Relaxed structures from a DFT study of these cases:
- solid In(C7H11N2)(Me)2 (C7H11N2 has SMILES CN(C)Cc1ccc[n-]1); molecular crystal, 4 formula units per primitive cell, hypothetical packing copied from the Al analogue
- gaseous In(C7H11N2)(Me)2 (C7H11N2 has SMILES CN(C)Cc1ccc[n-]1); 4 formula units per primitive cell, hypothetical packing copied from the Al analogue

They can include metastable forms, forms that only their symmetry keeps from distorting, and reference structures, such as a clean host or a free molecule. Many lattices were held, and may come from another functional.

The crystal (InC9H17N2), relaxed in rev-vdW-DF2 with the lattice free:
{"group": "P2_1/c", "cell": {"a": 8.509, "b": 8.955, "c": 14.476, "beta": 95.42}, "sites": [["C", "4e", 0.1421, 0.6782, 0.9339], ["C", "4e", 0.1551, 0.5384, 0.6505], ["C", "4e", 0.1927, 0.5698, 0.2284], ["C", "4e", 0.2397, 0.2029, 0.939], ["C", "4e", 0.2703, 0.2148, 0.3585], ["C", "4e", 0.3434, 0.0393, 0.6121], ["C", "4e", 0.3851, 0.1534, 0.9799], ["C", "4e", 0.4332, 0.2193, 0.3542], ["C", "4e", 0.4619, 0.656, 0.2135], ["H", "4e", 0.0267, 0.5473, 0.6523], ["H", "4e", 0.0562, 0.748, 0.8921], ["H", "4e", 0.0824, 0.5766, 0.9554], ["H", "4e", 0.0857, 0.5243, 0.1897], ["H", "4e", 0.1256, 0.1844, 0.9654], ["H", "4e", 0.1627, 0.6749, 0.2618], ["H", "4e", 0.1844, 0.1601, 0.3092], ["H", "4e", 0.1845, 0.0746, 0.1277], ["H", "4e", 0.2128, 0.5566, 0.7209], ["H", "4e", 0.2358, 0.012, 0.7822], ["H", "4e", 0.2365, 0.0741, 0.5691], ["H", "4e", 0.2377, 0.644, 0.8923], ["H", "4e", 0.3793, 0.1306, 0.6611], ["H", "4e", 0.4137, 0.0916, 0.0441], ["H", "4e", 0.4257, 0.742, 0.2622], ["H", "4e", 0.4379, 0.0195, 0.5667], ["H", "4e", 0.4782, 0.0662, 0.2438], ["In", "4e", 0.2394, 0.7042, 0.5573], ["N", "4e", 0.3127, 0.5986, 0.1633], ["N", "4e", 0.4974, 0.6996, 0.5721]]}

A free molecule (9 C, 17 H, 1 In and 2 N atoms), relaxed in rev-vdW-DF2:
29
pbc="F F F"
H -3.557 -0.012 -3.018
H -1.748 2.023 -2.784
H -2.601 -2.046 -1.483
H 2.25 2.397 0.814
H 2.821 0.749 0.387
H 2.168 1.075 2.021
H -0.176 2.753 1.167
H -0.247 1.375 2.318
H -1.303 1.391 0.866
H 1.467 0.806 -1.462
H 0.55 2.308 -1.161
H 2.948 -2.119 0.548
H 2.432 -1.677 -1.112
H 2.029 -3.278 -0.444
H -1.19 -2.784 2.438
H -1.848 -1.134 2.255
H -0.372 -1.417 3.232
C -2.638 -0.017 -2.437
C -1.699 1.042 -2.315
C -2.161 -1.068 -1.663
C -0.687 0.577 -1.484
N -0.964 -0.715 -1.089
C 2.066 1.314 0.952
C -0.312 1.658 1.258
C 0.56 1.215 -0.978
C 2.146 -2.214 -0.198
C -0.925 -1.724 2.333
N 0.721 0.941 0.488
In 0.27 -1.419 0.55
